Relaxed structures: P-3m1 Er2O2Se(0001) on Fdd2 PdF4(110)

6 cells of Er2O2Se(0001) on 2 of PdF4(110), with [1-100] along [1-10]; the film is strained by +0.5% and −1.1% in the plane and +0.4% along its normal. The learned potential PET-MAD placed the film on the substrate, for up to three pairs of terminations. DFT then relaxed up to 6 Å on each side of the interface, with the rest of the substrate held and the rest of the film rigid, and the same atoms of each slab alone.

The interface (36 Er, 112 F, 36 O, 28 Pd and 18 Se atoms), relaxed in r2SCAN+rVV10:
230
Lattice="0 6.555 0 -11.1724 0 0 0 0 57.6" pbc="T T F"
F -5.615 5.592 6.833
F -0.029 5.592 6.833
F -10.971 2.624 7.259
F -5.385 2.624 7.259
F -9.782 0.596 8.528
F -6.985 0.557 8.48
F -4.195 0.596 8.528
F -1.399 0.557 8.48
Pd -9.864 2.524 8.719
Pd -4.278 2.524 8.719
Pd -5.698 5.806 8.662
Pd -0.112 5.806 8.662
F -6.967 4.477 8.816
F -1.381 4.477 8.816
F -9.793 4.456 8.864
F -4.207 4.456 8.864
F -11.147 2.358 10.039
F -5.561 2.358 10.039
F -8.422 2.415 10.101
F -2.835 2.415 10.101
F -5.632 6.055 10.649
F -0.046 6.055 10.649
F -8.343 6.071 10.694
F -2.757 6.071 10.694
F -9.748 3.988 11.832
F -6.99 4.016 11.832
F -4.161 3.988 11.832
F -1.404 4.016 11.832
Pd -8.475 2.67 12.026
Pd -2.889 2.67 12.026
Pd -7.071 5.946 12.02
Pd -1.485 5.946 12.02
F -9.744 1.347 12.215
F -6.986 1.323 12.188
F -4.157 1.347 12.215
F -1.399 1.323 12.188
F -11.171 5.831 13.376
F -8.334 5.821 13.368
F -5.585 5.831 13.376
F -2.748 5.821 13.368
F -8.378 2.927 13.949
F -2.791 2.927 13.949
F -11.127 2.937 13.957
F -5.541 2.937 13.957
F -9.774 0.868 15.124
F -6.937 0.86 15.114
F -4.188 0.868 15.124
F -1.351 0.86 15.114
Pd -9.859 2.8 15.3
Pd -4.273 2.8 15.3
Pd -5.669 6.078 15.3
Pd -0.083 6.078 15.3
F -9.774 4.732 15.476
F -6.937 4.741 15.486
F -4.188 4.732 15.476
F -1.351 4.741 15.486
F -11.127 2.663 16.643
F -5.541 2.663 16.643
F -8.378 2.673 16.651
F -2.791 2.673 16.651
F -11.171 6.324 17.225
F -8.334 6.334 17.233
F -5.585 6.324 17.225
F -2.748 6.334 17.233
F -9.73 4.256 18.39
F -6.981 4.265 18.399
F -4.144 4.256 18.39
F -1.395 4.265 18.399
Pd -8.462 2.919 18.576
Pd -2.876 2.919 18.576
Pd -7.066 6.197 18.576
Pd -1.479 6.197 18.576
F -9.73 1.583 18.761
F -6.981 1.574 18.752
F -4.144 1.583 18.761
F -1.395 1.574 18.752
F -11.171 6.07 19.926
F -8.334 6.06 19.918
F -5.585 6.07 19.926
F -2.748 6.06 19.918
F -11.127 3.176 20.508
F -8.378 3.166 20.5
F -5.541 3.176 20.508
F -2.791 3.166 20.5
F -9.774 1.107 21.675
F -6.937 1.098 21.665
F -4.188 1.107 21.675
F -1.351 1.098 21.665
Pd -9.859 3.039 21.851
Pd -4.273 3.039 21.851
Pd -5.669 6.316 21.851
Pd -0.083 6.316 21.851
F -9.774 4.971 22.027
F -6.937 4.979 22.037
F -4.188 4.971 22.027
F -1.351 4.979 22.037
F -11.127 2.902 23.194
F -8.378 2.912 23.202
F -5.541 2.902 23.194
F -2.791 2.912 23.202
F -11.171 0.008 23.775
F -8.334 0.018 23.783
F -5.585 0.008 23.775
F -2.748 0.018 23.783
F -6.954 4.486 24.919
F -4.16 4.508 24.951
F -1.396 4.535 24.982
Pd -8.431 3.136 25.143
Pd -2.881 3.188 25.121
F -9.71 4.472 25.089
Pd -7.013 6.416 25.089
Pd -1.487 6.469 25.153
F -6.935 1.79 25.303
F -1.409 1.846 25.349
F -9.705 1.819 25.417
F -4.165 1.88 25.351
F -5.54 6.253 26.413
F -2.727 6.351 26.527
F -8.074 6.312 26.64
F -0.141 6.402 26.618
F -8.302 3.323 27.052
F -2.82 3.461 27.051
F -5.674 3.546 27.368
Pd -6.165 0.178 28.16
F -4.496 1.394 28.221
F -10.958 3.388 28.409
F -9.518 5.824 28.384
Pd -4.201 3.328 28.473
Pd -0.053 0.157 28.587
Pd -9.201 3.921 28.793
F -1.66 1.144 29.013
F -4.115 5.216 29.002
F -7.424 4.719 29.319
F -8.948 2.061 29.49
F -2.637 3.351 29.752
F -6.756 0.641 29.978
F -5.404 3.271 30.048
F -10.887 0.398 30.572
F -3.768 0.599 30.554
F -9.548 4.307 30.865
Er -1.892 1.624 31.185
Er -3.645 4.916 31.269
Er -5.446 1.592 31.541
Er -7.402 5.001 31.515
Er -9.343 1.84 31.628
O -1.793 5.904 31.797
O -7.364 2.815 31.882
O -0.186 2.845 31.901
O -3.644 2.783 32.039
O -5.509 5.855 31.957
Er -11.102 5.005 32.293
O -8.916 6.376 32.273
Se -6.249 1.434 34.29
Se -4.092 0.353 34.62
Se -5.631 3.736 34.632
Se -0.177 0.412 34.701
Se -9.395 3.656 34.685
Se -1.913 4.008 34.673
Er -0.147 2.685 36.624
Er -7.607 2.748 36.719
Er -3.818 2.7 36.691
Er -9.537 5.925 36.685
Er -1.981 5.976 36.716
Er -5.688 5.949 36.786
O -9.444 1.59 37.267
O -5.72 1.59 37.267
O -1.995 1.59 37.267
O -7.582 4.868 37.267
O -3.857 4.868 37.267
O -0.133 4.868 37.267
O -7.582 2.703 38.952
O -3.858 2.703 38.952
O -0.134 2.703 38.952
O -9.444 5.98 38.952
O -5.72 5.98 38.952
O -1.996 5.98 38.952
Er -9.444 1.602 39.513
Er -5.72 1.602 39.513
Er -1.996 1.602 39.513
Er -7.582 4.879 39.513
Er -3.858 4.879 39.513
Er -0.134 4.879 39.513
Se -7.582 0.508 41.477
Se -3.857 0.508 41.477
Se -0.133 0.508 41.477
Se -9.444 3.785 41.477
Se -5.72 3.785 41.477
Se -1.995 3.785 41.477
Er -7.582 2.691 43.441
Er -3.857 2.691 43.441
Er -0.133 2.691 43.441
Er -9.444 5.969 43.441
Er -5.72 5.969 43.441
Er -1.995 5.969 43.441
O -9.444 1.59 44.003
O -5.72 1.59 44.003
O -1.995 1.59 44.003
O -7.582 4.868 44.003
O -3.857 4.868 44.003
O -0.133 4.868 44.003
O -7.582 2.703 45.688
O -3.858 2.703 45.688
O -0.134 2.703 45.688
O -9.444 5.98 45.688
O -5.72 5.98 45.688
O -1.996 5.98 45.688
Er -9.447 1.601 46.284
Er -5.723 1.601 46.284
Er -1.999 1.601 46.284
Er -7.585 4.878 46.284
Er -3.861 4.878 46.284
Er -0.137 4.878 46.284
Se -7.582 0.505 48.29
Se -3.858 0.505 48.29
Se -0.134 0.505 48.29
Se -9.444 3.782 48.29
Se -5.72 3.782 48.29
Se -1.996 3.782 48.29
Er -7.583 2.693 50.298
Er -3.859 2.693 50.298
Er -0.135 2.693 50.298
Er -9.445 5.971 50.298
Er -5.721 5.971 50.298
Er -1.997 5.971 50.298
O -9.444 1.594 50.887
O -5.72 1.594 50.887
O -1.995 1.594 50.887
O -7.582 4.871 50.887
O -3.857 4.871 50.887
O -0.133 4.871 50.887

The strained slab of P-3m1 Er2O2Se(0001) alone (36 Er, 36 O and 18 Se atoms), relaxed in r2SCAN+rVV10:
90
Lattice="0 6.555 0 -11.1724 0 0 0 0 32" pbc="T T F"
O -11.155 2.682 6.735
O -7.431 2.682 6.735
O -3.707 2.682 6.735
O -9.293 5.959 6.735
O -5.569 5.959 6.735
O -1.845 5.959 6.735
Er -9.293 1.585 7.308
Er -5.569 1.585 7.308
Er -1.845 1.585 7.308
Er -11.156 4.863 7.308
Er -7.431 4.863 7.308
Er -3.707 4.863 7.308
Se -11.155 0.491 9.267
Se -7.431 0.491 9.267
Se -3.707 0.491 9.267
Se -9.293 3.769 9.267
Se -5.569 3.769 9.267
Se -1.845 3.769 9.268
Er -11.155 2.676 11.232
Er -7.431 2.676 11.232
Er -3.707 2.676 11.232
Er -9.293 5.954 11.232
Er -5.569 5.954 11.232
Er -1.845 5.954 11.232
O -9.293 1.574 11.792
O -5.569 1.574 11.792
O -1.845 1.574 11.792
O -11.155 4.852 11.792
O -7.431 4.852 11.792
O -3.707 4.852 11.792
O -11.155 2.687 13.477
O -7.431 2.687 13.477
O -3.707 2.687 13.477
O -9.293 5.965 13.477
O -5.569 5.965 13.477
O -1.845 5.965 13.477
Er -9.293 1.586 14.039
Er -5.569 1.586 14.039
Er -1.845 1.586 14.039
Er -11.155 4.863 14.039
Er -7.431 4.863 14.039
Er -3.707 4.863 14.039
Se -11.155 0.492 16.003
Se -7.431 0.492 16.003
Se -3.707 0.492 16.003
Se -9.293 3.769 16.003
Se -5.569 3.769 16.003
Se -1.845 3.769 16.003
Er -11.155 2.676 17.967
Er -7.431 2.676 17.967
Er -3.707 2.676 17.967
Er -9.293 5.953 17.967
Er -5.569 5.953 17.967
Er -1.845 5.953 17.967
O -9.293 1.574 18.528
O -5.569 1.574 18.528
O -1.845 1.574 18.528
O -11.155 4.852 18.528
O -7.431 4.852 18.528
O -3.707 4.852 18.528
O -11.155 2.687 20.213
O -7.431 2.687 20.213
O -3.707 2.687 20.213
O -9.293 5.965 20.213
O -5.569 5.965 20.213
O -1.845 5.965 20.213
Er -9.297 1.585 20.809
Er -5.573 1.585 20.809
Er -1.848 1.585 20.809
Er -11.159 4.863 20.809
Er -7.435 4.863 20.809
Er -3.711 4.863 20.809
Se -11.155 0.489 22.815
Se -7.431 0.489 22.815
Se -3.707 0.489 22.815
Se -9.293 3.766 22.815
Se -5.569 3.766 22.815
Se -1.845 3.766 22.815
Er -11.156 2.678 24.823
Er -7.432 2.678 24.823
Er -3.708 2.678 24.823
Er -9.294 5.955 24.823
Er -5.57 5.955 24.823
Er -1.846 5.955 24.823
O -9.293 1.578 25.413
O -5.569 1.578 25.413
O -1.845 1.578 25.413
O -11.155 4.855 25.413
O -7.431 4.855 25.413
O -3.707 4.855 25.413
